Relaxed structures from a DFT study of 4H-SiC (P63mc) with P on 2.08% of the Si sites (1.0×10²¹ cm⁻³); periodic array of neutral dopants, site beside 4 C (quasi-cubic), at the undoped r2SCAN lattice

They can include metastable forms, forms that only their symmetry keeps from distorting, and reference structures, such as a clean host or a free molecule. Many lattices were held, and may come from another functional.

A doped cell (48 C, 1 P and 47 Si atoms), relaxed in r2SCAN on the undoped crystal's lattice:
96
Lattice="0 0 -10.0772 -9.2335 -5.3309 0 -9.2335 5.3309 0" pbc="T T T"
Si -10.762 -2.654 -10.066
Si -7.705 -2.654 -10.066
Si -4.624 -2.669 -10.072
Si -15.384 -0.015 -10.066
Si -12.311 0 -10.074
Si -9.233 0.008 -10.072
Si -6.156 0 -10.074
Si -3.083 -0.015 -10.066
P 0 0 -10.075
Si -10.788 2.669 -10.066
Si -7.679 2.669 -10.066
Si -4.61 2.661 -10.072
C 0 0 -8.251
C -10.773 -2.664 -8.187
C -7.693 -2.664 -8.187
C -4.617 -2.666 -8.187
C -15.388 0 -8.187
C -12.311 0 -8.188
C -9.233 0 -8.187
C -6.156 0 -8.188
C -3.079 0 -8.187
C -10.773 2.664 -8.187
C -7.694 2.664 -8.187
C -4.616 2.665 -8.187
Si -6.153 -3.553 -7.556
Si -9.233 -3.537 -7.567
Si -13.847 -0.89 -7.555
Si -10.773 -0.885 -7.555
Si -7.694 -0.885 -7.555
Si -4.62 -0.89 -7.555
Si -1.554 -0.897 -7.567
Si -12.314 1.775 -7.555
Si -9.233 1.775 -7.556
Si -6.153 1.775 -7.555
Si -3.08 1.778 -7.556
Si -7.68 4.434 -7.567
C -9.233 -3.56 -5.676
C -6.155 -3.553 -5.663
C -13.851 -0.887 -5.661
C -10.773 -0.89 -5.661
C -7.694 -0.89 -5.661
C -4.615 -0.887 -5.661
C -1.533 -0.885 -5.676
C -12.309 1.777 -5.661
C -9.233 1.776 -5.663
C -6.157 1.777 -5.661
C -3.079 1.778 -5.663
C -7.7 4.446 -5.676
Si 0 0 -5.05
Si -10.773 -2.668 -5.041
Si -7.694 -2.668 -5.041
Si -4.615 -2.664 -5.038
Si -15.391 0.002 -5.041
Si -12.311 0 -5.036
Si -9.233 -0.002 -5.038
Si -6.156 0 -5.036
Si -3.076 0.002 -5.041
Si -10.77 2.666 -5.041
Si -7.697 2.666 -5.041
Si -4.619 2.667 -5.038
C 0 0 -3.16
C -10.77 -2.67 -3.146
C -7.697 -2.67 -3.146
C -4.617 -2.666 -3.149
C -15.394 0 -3.146
C -12.311 0 -3.147
C -9.233 0 -3.149
C -6.156 0 -3.147
C -3.073 0 -3.146
C -10.77 2.67 -3.146
C -7.697 2.67 -3.146
C -4.616 2.665 -3.149
Si -7.702 -4.447 -2.534
Si -12.311 -1.779 -2.521
Si -9.233 -1.775 -2.521
Si -6.156 -1.779 -2.521
Si -3.08 -1.778 -2.521
Si -13.852 0.889 -2.521
Si -10.771 0.89 -2.521
Si -7.696 0.89 -2.521
Si -4.615 0.889 -2.521
Si -1.531 0.884 -2.534
Si -9.233 3.563 -2.534
Si -6.154 3.553 -2.521
C -7.746 -4.472 -0.605
C -12.303 -1.786 -0.626
C -9.233 -1.771 -0.624
C -6.164 -1.786 -0.626
C -3.083 -1.78 -0.624
C -13.862 0.885 -0.626
C -10.769 0.901 -0.626
C -7.698 0.901 -0.626
C -4.604 0.885 -0.626
C -1.487 0.859 -0.605
C -9.233 3.614 -0.605
C -6.151 3.551 -0.624

A doped cell (48 C, 1 P and 47 Si atoms), relaxed in r2SCAN on the undoped crystal's lattice:
96
Lattice="0 0 -10.0772 -9.2335 -5.3309 0 -9.2335 5.3309 0" pbc="T T T"
C -10.772 -2.66 -8.189
C -7.703 -2.675 -8.188
C -4.621 -2.668 -8.189
C -15.401 -0.003 -8.188
C -12.308 0.012 -8.188
C -9.237 0.012 -8.188
C -6.143 -0.003 -8.188
C -3.028 -0.029 -8.171
C -0.05 -0.029 -8.171
C -10.772 2.723 -8.171
C -7.69 2.663 -8.189
C -4.608 2.656 -8.188
Si -6.162 -3.558 -7.556
Si -12.299 -3.542 -7.55
Si -9.246 -3.542 -7.55
Si -13.85 -0.888 -7.558
Si -10.772 -0.881 -7.556
Si -7.695 -0.888 -7.558
Si -4.621 -0.905 -7.55
P -1.539 -0.888 -7.565
Si -12.327 1.782 -7.55
Si -9.217 1.782 -7.55
Si -6.149 1.773 -7.556
Si -7.691 4.426 -7.55
C -12.31 -3.551 -5.663
C -9.235 -3.551 -5.663
C -6.157 -3.555 -5.663
C -13.85 -0.888 -5.663
C -10.772 -0.887 -5.663
C -7.695 -0.888 -5.663
C -4.618 -0.891 -5.663
C -1.539 -0.888 -5.729
C -12.314 1.777 -5.663
C -9.23 1.777 -5.663
C -6.154 1.776 -5.663
C -7.693 4.44 -5.663
Si -9.219 -5.323 -5.049
Si -10.772 -2.661 -5.033
Si -7.693 -2.664 -5.035
Si -4.621 -2.668 -5.033
Si -15.387 0.001 -5.035
Si -12.312 -0.003 -5.035
Si -9.233 -0.003 -5.035
Si -6.158 0.001 -5.035
Si -3.092 0.008 -5.049
Si -10.772 2.649 -5.049
Si -7.691 2.663 -5.033
Si -4.619 2.667 -5.035
C -3.071 -0.004 -3.163
C -0.007 -0.004 -3.163
C -10.772 2.674 -3.163
C -10.772 -2.663 -3.148
C -7.697 -2.667 -3.147
C -4.619 -2.666 -3.148
C -15.391 -0.001 -3.147
C -12.311 0.002 -3.147
C -9.233 0.002 -3.147
C -6.154 -0.001 -3.147
C -7.693 2.664 -3.148
C -4.615 2.664 -3.147
Si -10.772 -4.44 -2.527
Si -7.698 -4.444 -2.52
Si -12.311 -1.775 -2.516
Si -9.234 -1.775 -2.516
Si -6.157 -1.778 -2.516
Si -3.08 -1.778 -2.527
Si -13.852 0.888 -2.516
Si -10.772 0.892 -2.52
Si -7.693 0.888 -2.516
Si -4.613 0.887 -2.52
Si -9.231 3.553 -2.527
Si -6.154 3.553 -2.516
C -10.772 -4.441 -0.629
C -7.703 -4.447 -0.617
C -12.31 -1.774 -0.622
C -9.235 -1.774 -0.622
C -6.158 -1.779 -0.622
C -3.079 -1.778 -0.629
C -13.853 0.888 -0.622
C -10.772 0.898 -0.617
C -7.691 0.888 -0.622
C -4.608 0.884 -0.617
C -9.232 3.553 -0.629
C -6.154 3.551 -0.622
Si -13.846 -2.666 0.001
Si -10.772 -2.66 -0.001
Si -7.698 -2.666 0.001
Si -4.621 -2.668 -0.001
Si -15.391 -0.003 0.001
Si -12.313 0.003 0.001
Si -9.232 0.003 0.001
Si -6.154 -0.003 0.001
Si -3.068 -0.006 -0.015
Si -0.01 -0.006 -0.015
Si -10.772 2.677 -0.015
Si -7.69 2.663 -0.001
